Relaxed surfaces of VRu3C (Pm-3m)

Miller indices refer to the conventional cell with roughly a = 3.9 Å. A slab's termination, or an adsorbate's site, needn't be the most stable one. Unless it was free, the lattice is the bulk crystal's, which may come from another functional.

A (100) slab (6 C, 18 Ru and 6 V atoms, net moment 1.9 μB), relaxed in r2SCAN with the first 10 atoms held:
30
Lattice="3.9831 0 0 0 7.9662 0 0 0 24.5178" pbc="T T F"
V 0 0 11.263
Ru 1.992 1.992 11.263
V 0 3.983 11.263
Ru 1.992 5.975 11.263
Ru 1.992 0 13.255
Ru 0 1.992 13.255
C 1.992 1.992 13.255
Ru 1.992 3.983 13.255
Ru 0 5.975 13.255
C 1.992 5.975 13.255
Ru 2.326 1.449 7.108
Ru 2.329 6.519 7.107
V 3.96 3.984 7.534
V 0.139 0 7.593
C 1.975 2.033 8.897
C 1.975 5.933 8.896
Ru 3.981 1.984 9.449
Ru 3.981 5.982 9.449
Ru 1.997 0 9.456
Ru 1.996 3.983 9.456
Ru 1.998 1.989 15.227
Ru 1.998 5.977 15.227
V 0.003 0 15.429
V 0.002 3.983 15.423
Ru 1.994 0 17.034
Ru 0.005 1.992 17.033
Ru 1.995 3.983 17.03
Ru 0.005 5.974 17.033
C 1.996 1.993 17.456
C 1.996 5.973 17.456

A (210) slab (12 C, 36 Ru and 12 V atoms, net moment 3.6 μB), relaxed in r2SCAN:
60
Lattice="7.9662 0 0 0 8.9065 0 0 0 25.2478" pbc="T T F"
Ru 2.107 4.554 7.665
V 7.557 8.361 7.763
C 2.019 2.566 7.952
C 5.979 2.56 8.141
Ru 1.474 6.934 8.19
Ru 6.033 5.991 8.323
Ru 4.028 2.607 8.445
Ru 7.96 2.621 8.401
V 3.875 5.108 9.141
Ru 1.93 0.952 9.19
V 0.094 5.186 9.186
Ru 6.048 0.925 9.318
C 6.049 7.735 9.251
C 2.165 7.965 9.685
Ru 2.011 3.501 10.03
Ru 5.998 3.58 9.953
Ru 4.124 8.036 10.097
Ru 0.025 8.095 10.202
V 0.032 1.725 10.719
V 4.012 1.735 10.764
Ru 2.072 6.266 10.862
Ru 6.037 6.391 10.941
Ru 4.024 4.445 11.737
Ru 0.028 4.465 11.726
C 6.002 4.558 11.742
Ru 2.085 8.881 11.727
C 2.021 4.435 11.788
Ru 6.015 8.878 11.78
V 4.001 7.175 12.53
Ru 6.015 2.704 12.568
Ru 2.032 2.64 12.679
V 0.018 7.076 12.718
C 2.019 0.786 13.506
Ru 0.041 0.899 13.511
Ru 4.011 0.879 13.522
C 6.004 0.909 13.46
Ru 2.032 5.372 13.468
Ru 6.068 5.37 13.521
Ru 2.054 7.86 14.307
Ru 6.055 7.984 14.386
V 0.029 3.609 14.484
V 4.015 3.619 14.529
Ru 4.008 6.156 15.046
Ru 5.995 1.842 15.218
Ru 0.14 6.214 15.151
Ru 2.015 1.764 15.295
C 6.148 6.286 15.563
Ru 2.064 4.419 15.93
C 2.066 6.516 15.996
V 4.077 0.158 16.062
V 7.858 0.236 16.107
Ru 5.914 4.392 16.058
Ru 0.045 2.737 16.803
Ru 3.977 2.723 16.847
Ru 2.05 8.259 16.925
C 1.996 2.784 17.107
Ru 5.457 7.317 17.058
C 6.002 2.778 17.296
V 3.574 5.89 17.485
Ru 6.09 0.79 17.583

A (310) slab (18 C, 54 Ru and 18 V atoms, net moment 0.6 μB), relaxed in r2SCAN with the first 34 atoms held:
90
Lattice="7.9662 0 0 0 12.5957 0 0 0 25.8961" pbc="T T F"
Ru 1.992 5.668 11.059
Ru 5.975 5.668 11.059
Ru 1.992 11.966 11.059
Ru 5.975 11.966 11.059
Ru 0 3.779 11.689
C 1.992 3.779 11.689
Ru 3.983 3.779 11.689
C 5.975 3.779 11.689
V 0 10.077 11.689
V 3.983 10.077 11.689
Ru 1.992 1.889 12.318
Ru 5.975 1.889 12.318
Ru 1.992 8.187 12.318
Ru 5.975 8.187 12.318
Ru 0 0 12.948
C 1.992 0 12.948
Ru 3.983 0 12.948
C 5.975 0 12.948
V 0 6.298 12.948
V 3.983 6.298 12.948
Ru 1.992 4.409 13.578
Ru 5.975 4.409 13.578
Ru 1.992 10.706 13.578
Ru 5.975 10.706 13.578
V 0 2.519 14.208
V 3.983 2.519 14.208
Ru 0 8.817 14.208
C 1.992 8.817 14.208
Ru 3.983 8.817 14.208
C 5.975 8.817 14.208
Ru 1.992 0.63 14.837
Ru 5.975 0.63 14.837
Ru 1.992 6.928 14.837
Ru 5.975 6.928 14.837
Ru 1.992 9.497 7.454
Ru 1.992 4.498 7.649
C 1.992 2.387 7.745
C 5.975 2.431 7.841
Ru 3.994 2.448 8.153
Ru 7.955 2.448 8.153
V 4.054 8.43 8.294
V 7.895 8.43 8.294
Ru 5.975 5.851 8.425
Ru 1.992 6.914 8.503
C 1.992 11.12 8.594
Ru 1.992 0.599 8.728
Ru 5.975 0.663 8.788
C 5.975 11.229 9.012
V 0.094 4.88 9.208
V 3.89 4.88 9.208
Ru 0.031 11.264 9.356
Ru 3.952 11.264 9.356
C 5.975 7.419 9.585
Ru 5.975 3.292 9.716
Ru 1.992 3.107 9.834
Ru 5.975 9.435 9.928
Ru 1.992 9.562 10.043
V 0.062 1.141 10.28
V 3.921 1.141 10.28
C 1.992 7.569 10.331
Ru 4.044 7.557 10.596
Ru 7.905 7.557 10.596
Ru 0.061 5.039 15.3
Ru 3.922 5.039 15.3
C 5.975 5.027 15.565
V 4.045 11.455 15.616
V 7.904 11.455 15.616
Ru 5.975 3.034 15.853
Ru 1.992 3.161 15.969
Ru 5.975 9.488 16.062
Ru 1.992 9.304 16.18
C 1.992 5.177 16.311
Ru 4.014 1.331 16.541
Ru 7.935 1.331 16.541
V 4.077 7.716 16.688
V 7.873 7.716 16.688
C 1.992 1.367 16.884
Ru 1.992 11.933 17.108
Ru 5.975 11.997 17.168
C 5.975 1.476 17.302
Ru 5.975 5.681 17.393
Ru 1.992 6.744 17.471
V 0.071 4.166 17.602
V 3.912 4.166 17.602
Ru 0.011 10.148 17.743
Ru 3.972 10.148 17.743
C 1.992 10.165 18.055
Ru 5.975 8.098 18.247
C 5.975 10.209 18.151
Ru 5.975 3.099 18.442

A (111) slab (10 C, 30 Ru and 10 V atoms, net moment 3.7 μB), relaxed in r2SCAN with the first 12 atoms held:
50
Lattice="5.633 0 0 0 9.7566 0 0 0 26.0583" pbc="T T F"
C 0 3.252 11.879
C 2.816 8.131 11.879
Ru 0 1.626 13.029
V 2.816 1.626 13.029
Ru 1.408 4.065 13.029
Ru 4.225 4.065 13.029
V 0 6.504 13.029
Ru 2.816 6.504 13.029
Ru 1.408 8.944 13.029
Ru 4.225 8.944 13.029
C 0 0 14.179
C 2.816 4.878 14.179
C 0 9.737 7.373
Ru 1.303 0.75 8.571
Ru 4.33 0.75 8.571
V 0 3.325 8.57
Ru 2.816 3.43 8.599
Ru 1.54 5.629 8.606
Ru 4.093 5.629 8.606
V 2.816 8.056 8.613
Ru 0 8.233 8.586
C 2.816 1.701 9.425
C 0 6.437 9.422
V 2.816 4.882 10.626
V 0 9.754 10.574
Ru 2.816 0.03 10.732
Ru 0 4.879 10.748
Ru 1.408 7.302 10.732
Ru 4.225 7.302 10.732
Ru 1.444 2.428 10.768
Ru 4.189 2.428 10.768
Ru 1.444 0.824 15.29
Ru 4.189 0.824 15.29
Ru 2.816 3.222 15.326
Ru 1.408 5.706 15.327
Ru 4.225 5.706 15.327
Ru 0 8.13 15.311
V 2.816 8.126 15.432
V 0 3.255 15.484
C 2.816 1.551 16.633
C 0 6.572 16.636
V 2.816 4.953 17.445
Ru 1.303 2.502 17.488
Ru 4.33 2.502 17.488
Ru 0 4.776 17.472
Ru 1.54 7.379 17.452
Ru 4.093 7.379 17.452
Ru 2.816 9.579 17.459
V 0 9.683 17.488
C 0 3.272 18.685

A (100) slab (12 C, 36 Ru and 12 V atoms, net moment 2.3 μB), relaxed in r2SCAN:
60
Lattice="3.9831 0 0 0 15.9325 0 0 0 26.5093" pbc="T T F"
Ru 1.992 10.943 7.089
Ru 1.992 13.909 7.191
V 0 15.292 7.437
V 0 12.173 7.591
C 1.992 9.903 8.781
C 1.992 1.994 9.041
C 1.992 5.978 9.041
C 1.992 13.901 9.111
Ru 0 1.899 9.436
Ru 0 10.017 9.444
Ru 1.992 15.9 9.439
Ru 1.992 3.972 9.477
Ru 0 5.961 9.456
Ru 1.992 7.974 9.468
Ru 1.992 11.894 9.551
Ru 0 13.918 9.621
V 0 4.051 11.106
V 0 7.931 11.098
V 0 0.097 11.23
Ru 1.992 1.913 11.259
Ru 1.992 5.947 11.268
Ru 1.992 9.924 11.299
V 0 11.851 11.269
Ru 1.992 13.897 11.337
Ru 0 1.942 13.232
Ru 1.992 3.962 13.237
Ru 0 5.93 13.157
C 1.992 5.965 13.242
C 1.992 9.945 13.243
Ru 1.992 15.916 13.229
C 1.992 1.979 13.267
Ru 1.992 7.95 13.281
Ru 0 9.908 13.277
Ru 1.992 11.928 13.273
C 1.992 13.931 13.267
Ru 0 13.897 13.352
Ru 1.992 1.958 15.211
V 0 3.885 15.24
Ru 1.992 5.931 15.172
Ru 1.992 13.913 15.241
V 0 8.064 15.279
Ru 1.992 9.879 15.25
V 0 12.017 15.403
V 0 15.897 15.411
Ru 0 5.952 16.888
Ru 1.992 0.008 17.041
Ru 1.992 3.928 16.958
Ru 1.992 11.938 17.032
Ru 0 2.05 17.065
Ru 1.992 7.934 17.071
Ru 0 9.865 17.074
Ru 0 13.927 17.053
C 1.992 5.935 17.398
C 1.992 9.961 17.468
C 1.992 13.944 17.468
C 1.992 1.937 17.728
V 0 4.207 18.918
V 0 7.326 19.072
Ru 1.992 5.943 19.318
Ru 1.992 2.976 19.42
